Relaxed structures from a DFT study of Ag at the Σ3 (111)[1-10] symmetric tilt grain boundary in fcc Cu

They can include metastable forms and reference structures, such as a clean host or a free molecule. Learned potentials proposed many of the starting structures, and made any amorphous part.

A periodic cell (1 Ag and 143 Cu atoms), relaxed in r2SCAN with the first 12 atoms held:
144
Lattice="7.5851 -4.3793 0 7.5851 4.3793 0 0 0 24.7719" pbc="T T T"
Cu 5.057 -2.19 0
Cu 7.585 -2.19 0
Cu 10.113 -2.19 0
Cu 1.264 0 0
Cu 3.793 0 0
Cu 6.321 0 0
Cu 8.849 0 0
Cu 11.378 0 0
Cu 13.906 0 0
Cu 5.057 2.19 0
Cu 7.585 2.19 0
Cu 10.113 2.19 0
Cu 6.313 -2.915 2.064
Cu 8.843 -2.915 2.062
Cu 2.522 -0.726 2.062
Cu 5.05 -0.725 2.064
Cu 7.578 -0.726 2.064
Cu 10.107 -0.726 2.063
Cu 12.635 -0.725 2.064
Cu 3.787 1.464 2.064
Cu 6.314 1.464 2.064
Cu 8.842 1.463 2.064
Cu 11.37 1.464 2.063
Cu 7.578 3.654 2.062
Cu 7.572 -3.641 4.119
Cu 3.779 -1.451 4.12
Cu 6.307 -1.451 4.123
Cu 8.837 -1.453 4.121
Cu 11.366 -1.451 4.123
Cu 2.516 0.738 4.119
Cu 5.045 0.738 4.123
Cu 7.572 0.736 4.123
Cu 10.101 0.736 4.123
Cu 12.628 0.738 4.123
Cu 6.309 2.928 4.121
Cu 8.837 2.927 4.119
Cu 5.035 -2.176 6.182
Cu 7.566 -2.179 6.178
Cu 10.098 -2.179 6.179
Cu 1.247 0.011 6.175
Cu 3.777 0.012 6.179
Cu 6.304 0.01 6.188
Cu 8.833 0.006 6.183
Cu 11.361 0.011 6.187
Cu 13.888 0.012 6.178
Cu 5.044 2.203 6.183
Cu 7.569 2.199 6.179
Cu 10.096 2.199 6.179
Cu 6.288 -2.899 8.231
Cu 8.828 -2.904 8.23
Cu 2.508 -0.717 8.231
Cu 5.03 -0.712 8.248
Cu 7.562 -0.722 8.249
Cu 10.093 -0.722 8.249
Cu 12.625 -0.712 8.248
Cu 3.782 1.48 8.233
Cu 6.305 1.475 8.249
Cu 8.828 1.461 8.233
Cu 11.35 1.475 8.248
Cu 7.562 3.662 8.231
Cu 7.527 -3.614 10.258
Cu 8.822 -1.454 10.315
Cu 3.755 -1.437 10.315
Cu 6.281 -1.437 10.307
Cu 11.363 -1.437 10.308
Cu 7.56 0.734 10.308
Cu 10.084 0.734 10.308
Cu 2.53 0.764 10.26
Cu 5.04 0.756 10.308
Cu 12.604 0.756 10.307
Cu 6.303 2.943 10.315
Cu 8.822 2.903 10.26
Cu 5.014 -2.164 12.387
Cu 7.515 -2.121 12.386
Cu 10.114 -2.123 12.387
Ag 1.228 0.024 12.387
Cu 3.813 0.03 12.387
Cu 6.285 0.022 12.387
Cu 8.815 0.014 12.387
Cu 11.343 0.022 12.387
Cu 13.814 0.03 12.386
Cu 5.029 2.215 12.387
Cu 7.529 2.159 12.387
Cu 10.099 2.16 12.387
Cu 7.528 -3.615 14.515
Cu 8.822 -1.454 14.458
Cu 3.756 -1.437 14.458
Cu 6.281 -1.438 14.466
Cu 11.363 -1.438 14.465
Cu 7.56 0.734 14.465
Cu 10.085 0.734 14.465
Cu 2.531 0.763 14.513
Cu 5.04 0.755 14.466
Cu 12.604 0.755 14.466
Cu 6.304 2.942 14.458
Cu 8.823 2.903 14.513
Cu 6.289 -2.9 16.541
Cu 8.829 -2.905 16.542
Cu 2.508 -0.717 16.542
Cu 5.031 -0.713 16.525
Cu 7.563 -0.723 16.524
Cu 10.094 -0.723 16.524
Cu 12.626 -0.713 16.524
Cu 3.783 1.479 16.54
Cu 6.306 1.475 16.524
Cu 8.829 1.46 16.54
Cu 11.351 1.475 16.525
Cu 7.563 3.662 16.542
Cu 5.035 -2.176 18.591
Cu 7.566 -2.179 18.595
Cu 10.098 -2.179 18.594
Cu 1.247 0.011 18.598
Cu 3.776 0.012 18.594
Cu 6.304 0.011 18.585
Cu 8.833 0.006 18.59
Cu 11.361 0.011 18.585
Cu 13.888 0.012 18.595
Cu 5.044 2.203 18.59
Cu 7.569 2.199 18.594
Cu 10.096 2.199 18.594
Cu 6.306 -1.451 20.65
Cu 11.366 -1.451 20.649
Cu 5.045 0.739 20.649
Cu 7.572 0.737 20.649
Cu 10.1 0.737 20.649
Cu 12.627 0.739 20.65
Cu 7.571 -3.641 20.654
Cu 3.778 -1.451 20.652
Cu 8.836 -1.452 20.652
Cu 2.516 0.739 20.653
Cu 6.308 2.928 20.652
Cu 8.836 2.927 20.653
Cu 6.313 -2.914 22.709
Cu 8.842 -2.915 22.71
Cu 2.521 -0.725 22.71
Cu 5.049 -0.725 22.709
Cu 7.577 -0.726 22.709
Cu 10.106 -0.726 22.709
Cu 12.634 -0.725 22.709
Cu 3.786 1.465 22.709
Cu 6.314 1.464 22.709
Cu 8.842 1.464 22.709
Cu 11.37 1.464 22.709
Cu 7.578 3.654 22.71

A periodic cell (1 Ag and 143 Cu atoms), relaxed in r2SCAN with the first 12 atoms held:
144
Lattice="7.5851 -4.3793 0 7.5851 4.3793 0 0 0 24.7719" pbc="T T T"
Cu 5.057 -2.19 0
Cu 7.585 -2.19 0
Cu 10.113 -2.19 0
Cu 1.264 0 0
Cu 3.793 0 0
Cu 6.321 0 0
Cu 8.849 0 0
Cu 11.378 0 0
Cu 13.906 0 0
Cu 5.057 2.19 0
Cu 7.585 2.19 0
Cu 10.113 2.19 0
Cu 6.313 -2.915 2.064
Cu 8.842 -2.915 2.062
Cu 2.522 -0.727 2.062
Cu 5.05 -0.726 2.062
Cu 7.577 -0.725 2.064
Cu 10.107 -0.727 2.063
Cu 12.636 -0.725 2.065
Cu 3.787 1.464 2.062
Cu 6.316 1.464 2.064
Cu 8.843 1.462 2.065
Cu 11.371 1.462 2.064
Cu 7.579 3.654 2.063
Cu 7.572 -3.641 4.119
Cu 3.78 -1.454 4.119
Cu 8.835 -1.452 4.119
Cu 11.367 -1.452 4.12
Cu 6.304 -1.45 4.122
Cu 2.516 0.737 4.116
Cu 5.045 0.739 4.119
Cu 7.573 0.737 4.128
Cu 10.101 0.732 4.123
Cu 12.63 0.737 4.128
Cu 6.313 2.929 4.123
Cu 8.838 2.925 4.12
Cu 5.034 -2.178 6.188
Cu 7.557 -2.173 6.172
Cu 10.097 -2.178 6.172
Cu 1.246 0.009 6.172
Cu 3.777 0.009 6.172
Cu 6.3 0.014 6.188
Cu 8.831 0.004 6.189
Cu 11.363 0.004 6.189
Cu 13.893 0.014 6.189
Cu 5.051 2.206 6.173
Cu 7.574 2.201 6.189
Cu 10.097 2.187 6.174
Cu 6.289 -2.899 8.249
Cu 8.796 -2.889 8.2
Cu 2.507 -0.752 8.202
Cu 7.552 -0.712 8.249
Cu 12.632 -0.712 8.25
Cu 3.802 1.49 8.202
Cu 6.31 1.48 8.249
Cu 8.829 1.46 8.25
Cu 11.355 1.46 8.249
Cu 5.028 -0.713 8.256
Cu 10.092 -0.726 8.257
Cu 7.571 3.667 8.256
Cu 7.501 -3.632 10.324
Cu 3.791 -1.491 10.323
Cu 6.292 -1.443 10.324
Cu 8.792 -1.395 10.324
Cu 11.379 -1.396 10.323
Ag 2.499 0.747 10.32
Cu 5.083 0.747 10.323
Cu 7.557 0.746 10.324
Cu 10.086 0.745 10.325
Cu 12.614 0.746 10.324
Cu 6.294 2.936 10.325
Cu 8.794 2.887 10.324
Cu 5.031 -2.175 12.404
Cu 7.556 -2.172 12.398
Cu 10.079 -2.136 12.446
Cu 1.201 0.004 12.446
Cu 3.787 0.004 12.447
Cu 6.296 0.016 12.404
Cu 8.814 0.031 12.404
Cu 11.344 0.03 12.404
Cu 13.862 0.016 12.404
Cu 5.018 2.207 12.398
Cu 7.542 2.204 12.404
Cu 10.079 2.216 12.398
Cu 7.552 -3.63 14.478
Cu 3.766 -1.451 14.478
Cu 6.293 -1.443 14.469
Cu 8.816 -1.44 14.478
Cu 11.357 -1.441 14.478
Cu 2.502 0.746 14.479
Cu 5.037 0.749 14.478
Cu 7.559 0.746 14.473
Cu 10.087 0.744 14.469
Cu 12.615 0.745 14.473
Cu 6.296 2.936 14.469
Cu 8.823 2.928 14.478
Cu 6.299 -2.905 16.533
Cu 8.828 -2.907 16.534
Cu 2.508 -0.719 16.534
Cu 5.036 -0.717 16.532
Cu 7.562 -0.717 16.533
Cu 10.093 -0.718 16.532
Cu 12.624 -0.717 16.533
Cu 3.773 1.472 16.534
Cu 6.302 1.474 16.533
Cu 8.83 1.47 16.533
Cu 11.357 1.47 16.533
Cu 7.565 3.662 16.532
Cu 5.039 -2.18 18.592
Cu 7.568 -2.179 18.592
Cu 10.097 -2.18 18.592
Cu 1.247 0.01 18.592
Cu 3.776 0.01 18.592
Cu 6.304 0.01 18.592
Cu 8.832 0.009 18.592
Cu 11.361 0.009 18.592
Cu 13.889 0.011 18.592
Cu 5.04 2.2 18.592
Cu 7.569 2.2 18.592
Cu 10.097 2.199 18.592
Cu 7.572 -3.641 20.651
Cu 3.779 -1.452 20.651
Cu 6.308 -1.452 20.651
Cu 8.836 -1.452 20.651
Cu 11.365 -1.452 20.651
Cu 2.515 0.738 20.651
Cu 5.044 0.738 20.651
Cu 7.572 0.738 20.651
Cu 10.1 0.738 20.651
Cu 12.629 0.738 20.651
Cu 6.308 2.928 20.651
Cu 8.836 2.927 20.651
Cu 6.313 -2.915 22.709
Cu 8.842 -2.915 22.709
Cu 2.521 -0.725 22.709
Cu 5.05 -0.726 22.709
Cu 7.577 -0.726 22.709
Cu 10.106 -0.726 22.709
Cu 12.635 -0.725 22.709
Cu 3.785 1.464 22.709
Cu 6.314 1.464 22.709
Cu 8.842 1.464 22.709
Cu 11.37 1.464 22.709
Cu 7.578 3.654 22.709

A periodic cell (144 Cu atoms), relaxed in r2SCAN with the first 12 atoms held:
144
Lattice="7.5851 -4.3793 0 7.5851 4.3793 0 0 0 24.7719" pbc="T T T"
Cu 5.057 -2.19 0
Cu 7.585 -2.19 0
Cu 10.113 -2.19 0
Cu 1.264 0 0
Cu 3.793 0 0
Cu 6.321 0 0
Cu 8.849 0 0
Cu 11.378 0 0
Cu 13.906 0 0
Cu 5.057 2.19 0
Cu 7.585 2.19 0
Cu 10.113 2.19 0
Cu 6.315 -2.916 2.068
Cu 8.843 -2.915 2.068
Cu 2.522 -0.726 2.068
Cu 5.051 -0.726 2.068
Cu 7.579 -0.726 2.068
Cu 10.107 -0.726 2.067
Cu 12.636 -0.726 2.068
Cu 3.787 1.464 2.068
Cu 6.315 1.464 2.068
Cu 8.843 1.464 2.068
Cu 11.372 1.464 2.067
Cu 7.579 3.654 2.068
Cu 7.574 -3.642 4.13
Cu 3.781 -1.452 4.13
Cu 6.31 -1.452 4.13
Cu 8.838 -1.452 4.13
Cu 11.367 -1.452 4.13
Cu 2.517 0.737 4.13
Cu 5.046 0.737 4.13
Cu 7.574 0.737 4.13
Cu 10.102 0.737 4.13
Cu 12.631 0.737 4.13
Cu 6.31 2.927 4.13
Cu 8.838 2.927 4.13
Cu 5.042 -2.18 6.193
Cu 7.57 -2.179 6.194
Cu 10.099 -2.18 6.194
Cu 1.249 0.01 6.194
Cu 3.778 0.01 6.194
Cu 6.306 0.01 6.193
Cu 8.835 0.01 6.194
Cu 11.363 0.01 6.193
Cu 13.891 0.01 6.194
Cu 5.042 2.2 6.193
Cu 7.57 2.2 6.194
Cu 10.099 2.2 6.194
Cu 6.302 -2.907 8.257
Cu 8.831 -2.907 8.257
Cu 2.51 -0.717 8.257
Cu 5.038 -0.717 8.257
Cu 7.566 -0.717 8.257
Cu 10.095 -0.717 8.257
Cu 12.623 -0.717 8.257
Cu 3.774 1.473 8.257
Cu 6.302 1.472 8.257
Cu 8.831 1.473 8.257
Cu 11.359 1.472 8.257
Cu 7.566 3.662 8.257
Cu 7.561 -3.633 10.32
Cu 3.769 -1.444 10.319
Cu 6.297 -1.443 10.319
Cu 8.825 -1.443 10.319
Cu 11.353 -1.444 10.319
Cu 2.504 0.746 10.32
Cu 5.033 0.746 10.319
Cu 7.561 0.746 10.319
Cu 10.089 0.746 10.319
Cu 12.617 0.746 10.319
Cu 6.296 2.935 10.319
Cu 8.825 2.936 10.32
Cu 5.026 -2.17 12.387
Cu 7.554 -2.17 12.387
Cu 10.083 -2.17 12.387
Cu 1.234 0.02 12.387
Cu 3.762 0.02 12.387
Cu 6.29 0.02 12.387
Cu 8.819 0.02 12.387
Cu 11.347 0.02 12.387
Cu 13.875 0.019 12.387
Cu 5.026 2.209 12.387
Cu 7.555 2.21 12.387
Cu 10.083 2.21 12.387
Cu 7.562 -3.634 14.452
Cu 3.77 -1.445 14.454
Cu 6.297 -1.444 14.454
Cu 8.826 -1.444 14.454
Cu 11.354 -1.444 14.454
Cu 2.505 0.745 14.454
Cu 5.033 0.745 14.454
Cu 7.561 0.745 14.454
Cu 10.09 0.745 14.454
Cu 12.618 0.745 14.454
Cu 6.297 2.934 14.454
Cu 8.826 2.935 14.454
Cu 6.303 -2.908 16.515
Cu 8.831 -2.907 16.516
Cu 2.51 -0.718 16.516
Cu 5.038 -0.718 16.516
Cu 7.566 -0.718 16.516
Cu 10.095 -0.718 16.516
Cu 12.623 -0.718 16.516
Cu 3.774 1.472 16.516
Cu 6.302 1.472 16.516
Cu 8.831 1.472 16.516
Cu 11.359 1.472 16.516
Cu 7.566 3.661 16.516
Cu 5.041 -2.18 18.579
Cu 7.569 -2.18 18.579
Cu 10.098 -2.18 18.579
Cu 1.248 0.01 18.579
Cu 3.777 0.01 18.579
Cu 6.305 0.01 18.579
Cu 8.834 0.01 18.579
Cu 11.362 0.01 18.579
Cu 13.89 0.01 18.579
Cu 5.041 2.199 18.579
Cu 7.569 2.2 18.579
Cu 10.098 2.199 18.579
Cu 7.573 -3.642 20.642
Cu 3.78 -1.452 20.642
Cu 6.308 -1.452 20.642
Cu 8.837 -1.452 20.642
Cu 11.365 -1.452 20.643
Cu 2.516 0.738 20.642
Cu 5.044 0.738 20.643
Cu 7.573 0.738 20.642
Cu 10.101 0.738 20.643
Cu 12.629 0.738 20.642
Cu 6.308 2.927 20.642
Cu 8.837 2.927 20.642
Cu 6.314 -2.915 22.704
Cu 8.842 -2.915 22.704
Cu 2.521 -0.725 22.705
Cu 5.05 -0.726 22.705
Cu 7.578 -0.726 22.705
Cu 10.106 -0.726 22.705
Cu 12.635 -0.725 22.704
Cu 3.785 1.464 22.705
Cu 6.314 1.464 22.705
Cu 8.842 1.464 22.705
Cu 11.37 1.464 22.705
Cu 7.578 3.654 22.704

A slab (1 Ag and 143 Cu atoms), relaxed in r2SCAN with the first 12 atoms held:
144
Lattice="7.5851 -4.3793 0 7.5851 4.3793 0 0 0 35.64" pbc="T T F"
Cu 5.057 -2.19 18.85
Cu 7.586 -2.19 18.85
Cu 10.114 -2.19 18.85
Cu 1.265 0 18.85
Cu 3.793 0 18.85
Cu 6.322 0 18.85
Cu 8.85 0 18.85
Cu 11.378 0 18.85
Cu 13.907 0 18.85
Cu 5.057 2.189 18.85
Cu 7.586 2.189 18.85
Cu 10.114 2.189 18.85
Ag 1.267 0.002 6.176
Cu 5.062 -2.19 6.484
Cu 7.561 -2.137 6.478
Cu 10.143 -2.137 6.478
Cu 3.853 -0.001 6.478
Cu 6.323 0.001 6.486
Cu 8.852 0.005 6.484
Cu 11.38 0.001 6.485
Cu 13.851 -0.001 6.478
Cu 7.557 2.142 6.478
Cu 10.146 2.142 6.478
Cu 5.056 2.189 6.484
Cu 7.585 -3.647 8.503
Cu 3.791 -1.456 8.523
Cu 6.319 -1.456 8.534
Cu 8.85 -1.46 8.523
Cu 11.381 -1.457 8.534
Cu 2.53 0.733 8.503
Cu 5.059 0.734 8.534
Cu 7.587 0.729 8.534
Cu 10.113 0.729 8.534
Cu 12.641 0.734 8.534
Cu 6.324 2.923 8.524
Cu 8.85 2.921 8.503
Cu 6.328 -2.921 10.582
Cu 8.853 -2.921 10.572
Cu 2.53 -0.728 10.572
Cu 5.06 -0.73 10.587
Cu 7.589 -0.729 10.588
Cu 10.116 -0.729 10.587
Cu 12.645 -0.73 10.588
Cu 3.792 1.458 10.582
Cu 6.324 1.461 10.587
Cu 8.853 1.464 10.583
Cu 11.382 1.461 10.587
Cu 7.59 3.651 10.572
Cu 5.061 -2.19 12.649
Cu 7.589 -2.19 12.647
Cu 10.114 -2.19 12.647
Cu 1.266 0.001 12.642
Cu 3.793 0 12.647
Cu 8.851 0.003 12.649
Cu 13.91 0 12.647
Cu 5.056 2.189 12.649
Cu 7.587 2.193 12.647
Cu 10.116 2.193 12.647
Cu 6.323 0.001 12.651
Cu 11.38 0.001 12.651
Cu 7.586 -3.648 14.713
Cu 3.793 -1.459 14.714
Cu 6.322 -1.459 14.715
Cu 8.849 -1.458 14.714
Cu 11.377 -1.459 14.715
Cu 2.527 0.731 14.713
Cu 5.056 0.731 14.715
Cu 7.585 0.732 14.715
Cu 10.113 0.732 14.715
Cu 12.642 0.731 14.715
Cu 6.32 2.921 14.714
Cu 8.849 2.922 14.713
Cu 6.32 -2.918 16.779
Cu 8.848 -2.918 16.779
Cu 2.527 -0.728 16.779
Cu 5.056 -0.728 16.78
Cu 7.584 -0.728 16.78
Cu 10.112 -0.728 16.78
Cu 12.64 -0.728 16.78
Cu 3.791 1.461 16.779
Cu 6.319 1.461 16.78
Cu 8.848 1.462 16.779
Cu 11.376 1.461 16.78
Cu 7.584 3.651 16.779
Cu 6.323 -2.92 20.921
Cu 8.851 -2.92 20.921
Cu 2.53 -0.73 20.92
Cu 5.059 -0.73 20.92
Cu 7.587 -0.731 20.921
Cu 10.115 -0.731 20.921
Cu 12.644 -0.73 20.92
Cu 3.794 1.459 20.921
Cu 6.323 1.459 20.921
Cu 8.851 1.459 20.921
Cu 11.379 1.459 20.921
Cu 7.587 3.649 20.92
Cu 7.588 -3.65 22.986
Cu 3.795 -1.461 22.986
Cu 6.324 -1.461 22.986
Cu 8.852 -1.461 22.986
Cu 11.38 -1.461 22.986
Cu 2.531 0.729 22.986
Cu 5.06 0.729 22.986
Cu 7.588 0.729 22.986
Cu 10.116 0.729 22.986
Cu 12.645 0.729 22.986
Cu 6.324 2.919 22.986
Cu 8.852 2.919 22.986
Cu 5.06 -2.19 25.052
Cu 7.588 -2.19 25.052
Cu 10.116 -2.19 25.052
Cu 1.267 -0.001 25.052
Cu 3.795 -0.001 25.052
Cu 6.324 -0.001 25.052
Cu 8.852 -0.001 25.052
Cu 11.38 -0.001 25.052
Cu 13.909 -0.001 25.052
Cu 5.06 2.189 25.052
Cu 7.588 2.189 25.052
Cu 10.116 2.189 25.052
Cu 6.322 -2.919 27.111
Cu 8.85 -2.919 27.111
Cu 2.529 -0.729 27.111
Cu 5.058 -0.729 27.111
Cu 7.586 -0.729 27.111
Cu 10.114 -0.729 27.111
Cu 12.643 -0.729 27.111
Cu 3.794 1.46 27.111
Cu 6.322 1.46 27.111
Cu 8.85 1.46 27.111
Cu 11.379 1.46 27.111
Cu 7.586 3.65 27.111
Cu 7.589 -3.65 29.154
Cu 3.796 -1.461 29.154
Cu 6.324 -1.461 29.154
Cu 8.853 -1.461 29.154
Cu 11.381 -1.461 29.154
Cu 2.532 0.729 29.154
Cu 5.06 0.729 29.154
Cu 7.588 0.729 29.154
Cu 10.117 0.729 29.154
Cu 12.645 0.729 29.154
Cu 6.324 2.919 29.154
Cu 8.853 2.919 29.154

A slab (1 Ag and 144 Cu atoms), relaxed in r2SCAN with the first 12 atoms held:
145
Lattice="7.5851 -4.3793 0 7.5851 4.3793 0 0 0 35.64" pbc="T T F"
Cu 5.057 -2.19 18.85
Cu 7.586 -2.19 18.85
Cu 10.114 -2.19 18.85
Cu 1.265 0 18.85
Cu 3.793 0 18.85
Cu 6.322 0 18.85
Cu 8.85 0 18.85
Cu 11.378 0 18.85
Cu 13.907 0 18.85
Cu 5.057 2.189 18.85
Cu 7.586 2.189 18.85
Cu 10.114 2.189 18.85
Cu 5.079 -2.19 6.485
Cu 7.607 -2.191 6.485
Cu 10.136 -2.191 6.486
Cu 1.286 -0.001 6.485
Cu 3.815 -0.001 6.485
Cu 6.343 -0.001 6.486
Cu 8.871 -0.001 6.486
Cu 11.4 -0.001 6.486
Cu 13.928 -0.001 6.485
Cu 5.079 2.189 6.486
Cu 7.607 2.189 6.485
Cu 10.136 2.189 6.485
Cu 7.605 -3.65 8.527
Cu 3.813 -1.46 8.527
Cu 6.341 -1.46 8.528
Cu 8.869 -1.46 8.527
Cu 11.398 -1.46 8.528
Cu 2.549 0.729 8.527
Cu 5.077 0.73 8.528
Cu 7.605 0.729 8.528
Cu 10.134 0.73 8.528
Cu 12.662 0.729 8.527
Cu 6.341 2.92 8.527
Cu 8.87 2.919 8.527
Cu 6.341 -2.921 10.586
Cu 8.87 -2.921 10.586
Cu 2.549 -0.732 10.586
Cu 5.078 -0.732 10.586
Cu 7.606 -0.732 10.586
Cu 10.134 -0.732 10.586
Cu 12.663 -0.732 10.586
Cu 3.813 1.458 10.586
Cu 6.341 1.458 10.586
Cu 8.87 1.458 10.586
Cu 11.399 1.458 10.586
Cu 7.606 3.647 10.586
Cu 1.28 -0.001 12.65
Cu 5.072 -2.19 12.651
Cu 7.601 -2.191 12.65
Cu 10.129 -2.191 12.65
Cu 3.808 -0.001 12.651
Cu 6.336 -0.001 12.65
Cu 8.865 -0.001 12.651
Cu 11.393 -0.001 12.65
Cu 13.922 -0.001 12.651
Cu 5.072 2.189 12.651
Cu 7.601 2.189 12.65
Cu 10.129 2.189 12.65
Cu 7.595 -3.65 14.716
Cu 3.802 -1.459 14.716
Cu 6.33 -1.459 14.716
Cu 8.859 -1.46 14.716
Cu 11.387 -1.459 14.716
Cu 2.538 0.73 14.716
Cu 5.066 0.73 14.716
Cu 7.594 0.73 14.716
Cu 10.123 0.73 14.716
Cu 12.651 0.73 14.716
Cu 6.331 2.92 14.716
Cu 8.859 2.92 14.716
Cu 6.324 -2.918 16.78
Cu 8.853 -2.918 16.781
Cu 2.532 -0.729 16.781
Cu 5.06 -0.729 16.78
Cu 7.589 -0.729 16.78
Cu 10.117 -0.729 16.78
Cu 12.645 -0.729 16.78
Cu 3.796 1.461 16.78
Cu 6.324 1.461 16.78
Cu 8.853 1.461 16.78
Cu 11.381 1.461 16.78
Cu 7.588 3.65 16.781
Cu 6.324 -2.918 20.921
Cu 8.855 -2.918 20.918
Cu 2.535 -0.731 20.918
Cu 5.063 -0.728 20.919
Cu 7.59 -0.73 20.919
Cu 10.12 -0.731 20.919
Cu 12.647 -0.729 20.919
Cu 3.801 1.461 20.921
Cu 6.328 1.459 20.92
Cu 8.855 1.456 20.921
Cu 11.382 1.459 20.919
Cu 7.589 3.648 20.918
Cu 7.593 -3.648 22.978
Cu 3.804 -1.46 22.983
Cu 6.327 -1.457 22.988
Cu 8.859 -1.458 22.984
Cu 11.391 -1.457 22.989
Cu 2.541 0.731 22.977
Cu 5.071 0.732 22.988
Cu 7.595 0.726 22.988
Cu 10.124 0.725 22.988
Cu 12.648 0.732 22.988
Cu 6.33 2.919 22.984
Cu 8.859 2.917 22.978
Cu 7.595 -2.188 25.043
Cu 10.13 -2.188 25.042
Cu 1.277 0.001 25.029
Cu 3.808 0.003 25.042
Cu 13.917 0.003 25.043
Cu 7.599 2.187 25.042
Cu 10.126 2.187 25.042
Cu 5.067 -2.187 25.06
Cu 6.334 0.001 25.066
Cu 8.863 -0.003 25.059
Cu 11.391 0 25.066
Cu 5.073 2.192 25.059
Cu 6.335 -2.918 27.109
Cu 8.862 -2.92 27.087
Cu 2.539 -0.727 27.086
Cu 5.061 -0.725 27.12
Cu 7.6 -0.737 27.12
Cu 10.125 -0.737 27.121
Cu 12.664 -0.724 27.12
Cu 3.806 1.463 27.108
Cu 6.341 1.469 27.121
Cu 8.863 1.462 27.108
Cu 11.384 1.468 27.12
Cu 7.601 3.653 27.088
Cu 7.577 -3.634 29.138
Cu 2.571 0.746 29.134
Cu 8.866 2.892 29.134
Cu 3.797 -1.452 29.173
Cu 6.327 -1.455 29.157
Cu 8.865 -1.472 29.174
Cu 11.404 -1.455 29.158
Cu 5.081 0.737 29.158
Cu 7.603 0.72 29.157
Cu 10.129 0.72 29.158
Cu 12.65 0.738 29.157
Cu 6.349 2.928 29.174
Ag 1.29 -0.003 31.202

A slab (1 Ag and 144 Cu atoms), relaxed in r2SCAN with the first 12 atoms held:
145
Lattice="7.5851 -4.3793 0 7.5851 4.3793 0 0 0 35.64" pbc="T T F"
Cu 5.057 -2.19 18.85
Cu 7.586 -2.19 18.85
Cu 10.114 -2.19 18.85
Cu 1.265 0 18.85
Cu 3.793 0 18.85
Cu 6.322 0 18.85
Cu 8.85 0 18.85
Cu 11.378 0 18.85
Cu 13.907 0 18.85
Cu 5.057 2.189 18.85
Cu 7.586 2.189 18.85
Cu 10.114 2.189 18.85
Cu 5.057 -2.188 6.481
Cu 7.585 -2.189 6.48
Cu 10.114 -2.189 6.481
Cu 1.264 0.001 6.481
Cu 3.793 0.001 6.481
Cu 6.321 0.001 6.481
Cu 8.849 0.001 6.481
Cu 11.378 0.001 6.481
Cu 13.906 0.001 6.481
Cu 5.057 2.191 6.481
Cu 7.585 2.191 6.481
Cu 10.114 2.191 6.481
Cu 7.584 -3.647 8.522
Cu 3.792 -1.458 8.523
Cu 6.32 -1.458 8.523
Cu 8.848 -1.458 8.522
Cu 11.376 -1.458 8.523
Cu 2.527 0.732 8.522
Cu 5.056 0.732 8.523
Cu 7.584 0.732 8.523
Cu 10.112 0.732 8.523
Cu 12.641 0.732 8.523
Cu 6.32 2.922 8.523
Cu 8.848 2.922 8.523
Cu 6.323 -2.919 10.582
Cu 8.851 -2.919 10.581
Cu 2.53 -0.73 10.582
Cu 5.059 -0.73 10.582
Cu 7.587 -0.73 10.582
Cu 10.115 -0.73 10.582
Cu 12.644 -0.73 10.582
Cu 3.794 1.46 10.582
Cu 6.323 1.46 10.582
Cu 8.851 1.46 10.582
Cu 11.379 1.46 10.582
Cu 7.587 3.65 10.582
Cu 5.057 -2.189 12.648
Cu 7.586 -2.189 12.647
Cu 10.114 -2.189 12.647
Cu 1.265 0.001 12.647
Cu 3.793 0.001 12.648
Cu 6.321 0.001 12.648
Cu 8.85 0.001 12.648
Cu 11.378 0.001 12.648
Cu 13.906 0.001 12.648
Cu 5.057 2.19 12.648
Cu 7.586 2.19 12.648
Cu 10.114 2.19 12.648
Cu 7.584 -3.648 14.715
Cu 3.791 -1.458 14.715
Cu 6.32 -1.459 14.714
Cu 8.848 -1.459 14.715
Cu 11.376 -1.458 14.714
Cu 2.527 0.731 14.715
Cu 5.056 0.732 14.715
Cu 7.584 0.731 14.715
Cu 10.113 0.731 14.714
Cu 12.641 0.731 14.715
Cu 6.32 2.921 14.714
Cu 8.848 2.921 14.714
Cu 6.319 -2.918 16.78
Cu 8.848 -2.918 16.78
Cu 2.526 -0.728 16.779
Cu 5.055 -0.728 16.779
Cu 7.583 -0.728 16.779
Cu 10.112 -0.728 16.78
Cu 12.64 -0.728 16.779
Cu 3.791 1.461 16.779
Cu 6.319 1.462 16.78
Cu 8.848 1.461 16.779
Cu 11.376 1.461 16.78
Cu 7.583 3.651 16.78
Cu 6.321 -2.92 20.92
Cu 8.851 -2.92 20.919
Cu 2.53 -0.732 20.92
Cu 5.057 -0.729 20.92
Cu 7.586 -0.729 20.921
Cu 10.116 -0.729 20.921
Cu 12.645 -0.729 20.921
Cu 3.795 1.46 20.921
Cu 6.323 1.46 20.921
Cu 8.851 1.458 20.921
Cu 11.379 1.459 20.921
Cu 7.586 3.648 20.92
Cu 7.585 -3.65 22.982
Cu 3.794 -1.461 22.989
Cu 6.319 -1.458 22.983
Cu 8.851 -1.458 22.982
Cu 11.383 -1.458 22.984
Cu 2.531 0.729 22.982
Cu 5.059 0.731 22.989
Cu 7.586 0.73 22.99
Cu 10.116 0.73 22.99
Cu 12.643 0.73 22.989
Cu 6.323 2.918 22.99
Cu 8.851 2.915 22.984
Cu 7.583 -2.188 25.039
Cu 10.118 -2.188 25.039
Cu 1.266 -0.003 25.038
Cu 5.058 -2.188 25.058
Cu 3.795 0 25.053
Cu 6.322 -0.001 25.058
Cu 8.851 0.001 25.055
Cu 11.381 -0.001 25.058
Cu 13.907 0 25.054
Cu 5.059 2.191 25.058
Cu 7.589 2.189 25.058
Cu 10.114 2.189 25.058
Cu 6.324 -2.917 27.113
Cu 8.849 -2.918 27.081
Cu 2.524 -0.726 27.112
Cu 5.058 -0.73 27.123
Cu 7.586 -0.733 27.114
Cu 10.112 -0.733 27.115
Cu 12.64 -0.73 27.125
Cu 3.788 1.463 27.113
Cu 6.321 1.461 27.113
Cu 8.849 1.464 27.125
Cu 11.377 1.461 27.113
Cu 7.588 3.653 27.113
Cu 7.566 -3.661 29.144
Cu 8.851 -1.438 29.149
Cu 2.552 0.718 29.144
Cu 3.8 -1.465 29.158
Cu 6.328 -1.463 29.178
Cu 11.374 -1.463 29.179
Cu 5.066 0.728 29.157
Cu 7.586 0.737 29.158
Cu 10.117 0.737 29.159
Cu 12.636 0.728 29.158
Cu 6.318 2.914 29.159
Cu 8.851 2.928 29.18
Ag 8.851 -2.933 31.221
